Relaxed surfaces of Pt5SbSe3 (Pc)

Miller indices refer to the conventional cell with roughly a = 6.7 Å, b = 4.7 Å, c = 11.4 Å, beta = 102.0°. A slab's termination, or an adsorbate's site, needn't be the most stable one. Unless it was free, the lattice is the bulk crystal's, which may come from another functional.

A (001) slab (10 Pt, 2 Sb and 6 Se atoms), relaxed in r2SCAN with the first 6 atoms held:
18
Lattice="4.7795 0 0 0 6.6371 0 0 0 23.6186" pbc="T T F"
Sb 4.24 5.766 10.513
Se 1.31 3.145 10.6
Pt 2.758 1.178 10.962
Pt 0.365 4.44 12.656
Se 3.807 2.418 12.906
Se 1.732 6.472 12.974
Se 0.94 3.517 7.339
Se 3.082 0.885 7.44
Pt 4.402 5.502 7.395
Pt 1.34 0.057 9.032
Pt 4.402 2.184 9.047
Pt 2.699 4.335 9.002
Pt 0.365 1.141 14.541
Pt 2.077 3.303 14.532
Pt 3.528 5.557 14.484
Sb 0.59 4.737 16.077
Se 3.574 2.113 16.181
Pt 2.068 0.199 16.303

A (10-2) slab (30 Pt, 6 Sb and 18 Se atoms), relaxed in r2SCAN with the first 18 atoms held:
54
Lattice="4.7795 0 0 0 15.6601 0 0 0 27.0583" pbc="T T F"
Sb 4.24 1.095 11.816
Sb 0.54 8.925 11.816
Pt 2.737 3.171 11.932
Pt 2.042 11.001 11.932
Se 0.973 4.905 12.435
Se 3.807 12.735 12.435
Pt 2.021 7.154 12.94
Pt 2.758 14.984 12.94
Pt 1.307 1.536 13.521
Pt 3.472 9.366 13.521
Pt 4.415 3.646 14.036
Pt 0.365 11.476 14.036
Se 3.47 6.013 14.584
Se 1.31 13.843 14.584
Pt 0.375 7.782 14.999
Pt 4.404 15.613 14.999
Se 3.047 1.98 15.243
Se 1.732 9.81 15.243
Sb 4.284 5.807 7.229
Sb 0.496 13.637 7.229
Pt 1.968 0.068 7.38
Pt 2.812 7.898 7.38
Se 3.749 1.712 7.651
Se 1.031 9.542 7.651
Pt 2.877 3.959 8.33
Pt 1.902 11.789 8.33
Pt 1.43 6.213 8.863
Pt 3.35 14.043 8.863
Pt 0.286 0.524 9.397
Pt 4.494 8.354 9.397
Se 1.34 2.869 9.872
Se 3.44 10.699 9.872
Pt 4.496 4.673 10.353
Pt 0.284 12.503 10.353
Se 3.121 6.694 10.634
Se 1.659 14.524 10.634
Sb 0.621 4.175 16.439
Sb 4.159 12.005 16.439
Pt 2.092 6.294 16.574
Pt 2.688 14.124 16.574
Se 0.986 0.224 17.091
Se 3.794 8.054 17.091
Pt 2.143 2.399 17.579
Pt 2.637 10.229 17.579
Pt 3.542 4.689 18.141
Pt 1.238 12.519 18.141
Pt 0.44 6.795 18.593
Pt 4.339 14.625 18.593
Se 3.61 1.262 19.376
Pt 0.417 3.095 19.444
Se 1.169 9.092 19.376
Pt 4.363 10.925 19.444
Se 1.734 5.119 19.847
Se 3.045 12.949 19.847

A (012) slab (30 Pt, 6 Sb and 18 Se atoms), relaxed in r2SCAN with the first 18 atoms held:
54
Lattice="6.6371 0 0 -2.1601 14.5976 0 0 0 24.7168" pbc="T T F"
Pt 4.495 13.721 10.752
Se -1.245 11.422 11.062
Sb 4.686 8.074 11.168
Pt 3.295 5.922 11.292
Se 2.418 3.574 11.592
Se 3.145 0.337 11.807
Pt 2.215 12.766 11.817
Pt 3.36 10.286 11.888
Pt 4.44 2.51 12.44
Pt 5.575 5.004 12.389
Pt 0.098 7.444 12.582
Se 1.338 9.599 13.062
Pt 0.022 11.743 13.137
Pt -0.982 14.26 13.139
Se 2.065 6.221 13.44
Se -0.165 1.854 13.681
Pt 1.102 3.953 13.704
Sb 3.606 12.95 13.965
Se 0.939 0.092 7.416
Pt -0.032 2.215 7.416
Sb 4.539 11.18 7.633
Se 2.408 6.652 7.889
Pt 3.265 8.994 7.9
Se 3.328 3.495 8.114
Pt 3.451 13.492 8.299
Pt 4.401 1.324 8.446
Pt 4.407 5.662 8.892
Pt -1.078 8.117 8.857
Pt -0.012 10.591 9.038
Se 1.384 12.748 9.349
Pt 2.21 0.299 9.525
Pt 1.3 2.836 9.532
Se 1.962 9.408 9.849
Se -0.15 5.006 10.017
Pt 1.125 7.1 10.035
Sb 5.902 1.556 10.466
Pt 4.444 10.592 14.269
Se 5.271 8.252 14.52
Pt 3.308 2.815 14.919
Sb 4.725 4.958 14.862
Se 2.542 0.437 15.141
Pt 3.279 7.184 15.489
Pt 2.224 9.657 15.495
Se 0.932 11.772 15.519
Pt 5.604 1.854 15.87
Pt 2.363 13.943 16.018
Pt 0.228 4.293 16.153
Pt -0.094 8.572 16.483
Pt -1.149 11.067 16.637
Se 1.251 6.532 16.821
Pt 1.096 0.748 17.011
Se 2.075 2.979 17.135
Se 4.358 13.245 17.275
Sb 3.931 9.081 17.425

A (30-4) slab (60 Pt, 12 Sb and 36 Se atoms), relaxed in r2SCAN with the first 54 atoms held:
108
Lattice="4.7795 0 0 0 38.7061 0 0 0 29.4086" pbc="T T F"
Se 1.732 16.773 12.532
Se 3.047 36.126 12.532
Pt 2.042 1.933 12.815
Pt 2.758 6.042 12.831
Se 3.47 12.93 12.81
Pt 0.375 14.747 12.785
Pt 2.737 21.286 12.815
Pt 2.021 25.395 12.831
Se 1.31 32.283 12.81
Pt 4.404 34.1 12.785
Se 3.807 3.737 12.884
Pt 1.307 8.328 12.86
Pt 4.415 10.5 12.85
Se 0.973 23.09 12.884
Pt 3.472 27.681 12.86
Pt 0.365 29.853 12.85
Sb 4.24 19.243 13.204
Sb 0.54 38.596 13.204
Se 3.047 9.175 14.424
Se 1.732 28.528 14.424
Pt 0.365 2.902 14.742
Se 1.31 5.332 14.701
Pt 4.404 7.149 14.677
Pt 2.042 13.688 14.707
Pt 2.758 17.796 14.723
Pt 4.415 22.255 14.742
Se 3.47 24.685 14.701
Pt 0.375 26.502 14.677
Pt 2.737 33.041 14.707
Pt 2.021 37.15 14.723
Pt 3.472 0.73 14.752
Se 3.807 15.492 14.776
Pt 1.307 20.083 14.752
Se 0.973 34.845 14.776
Sb 0.54 11.645 15.096
Sb 4.24 30.998 15.096
Se 1.732 1.577 16.315
Se 3.047 20.93 16.315
Pt 2.737 6.09 16.599
Pt 2.021 10.198 16.615
Pt 3.472 12.485 16.644
Pt 0.365 14.657 16.634
Se 1.31 17.087 16.593
Pt 4.404 18.904 16.568
Pt 2.042 25.443 16.599
Pt 2.758 29.551 16.615
Pt 1.307 31.838 16.644
Pt 4.415 34.01 16.634
Se 3.47 36.44 16.593
Pt 0.375 38.257 16.568
Se 0.973 7.894 16.667
Se 3.807 27.247 16.667
Sb 4.24 4.047 16.988
Sb 0.54 23.4 16.988
Se 4.17 6.221 6.957
Pt 1.753 5.229 7.259
Sb 0.307 3.053 7.474
Se 4.227 18.058 8.81
Se 0.913 38.145 8.985
Pt 1.831 1.779 9.134
Pt 3.264 3.963 9.091
Pt 1.814 17.074 9.125
Pt 0.223 6.119 9.213
Pt 2.769 36.523 9.162
Sb 0.423 14.869 9.32
Sb 4.255 34.423 9.367
Se 1.657 4.962 10.76
Se 3.42 1.088 10.912
Pt 0.265 2.943 10.943
Se 0.911 11.26 10.854
Pt 3.351 15.76 10.906
Se 3.861 30.643 10.856
Pt 1.352 35.222 10.93
Pt 2.692 9.581 11.049
Pt 1.917 13.572 10.995
Pt 2.082 28.985 11.023
Pt 2.857 32.955 10.983
Pt 4.458 37.433 11.004
Pt 0.245 17.948 11.08
Sb 4.23 7.518 11.233
Sb 0.599 26.912 11.305
Se 1.685 13.256 18.24
Se 3.111 32.675 18.23
Pt 2.53 2.681 18.347
Pt 0.305 11.24 18.341
Pt 4.446 30.625 18.293
Pt 4.312 7.163 18.446
Pt 2.642 17.902 18.434
Pt 0.448 26.438 18.449
Pt 1.169 5.102 18.538
Se 0.956 19.742 18.529
Pt 2.104 21.964 18.468
Pt 3.499 24.308 18.53
Se 1.259 28.836 18.637
Se 3.438 9.514 18.652
Sb 4.05 15.771 18.786
Pt 4.213 3.844 20.064
Se 2.931 5.938 20.071
Pt 0.392 23.087 20.145
Se 1.736 25.137 20.094
Pt 2.398 14.442 20.242
Pt 1.021 16.857 20.31
Pt 4.254 18.98 20.276
Se 1.289 2.384 20.404
Se 3.492 21.365 20.521
Se 2.807 17.742 21.821
Pt 4.091 15.661 21.901
Se 1.182 14.235 22.321
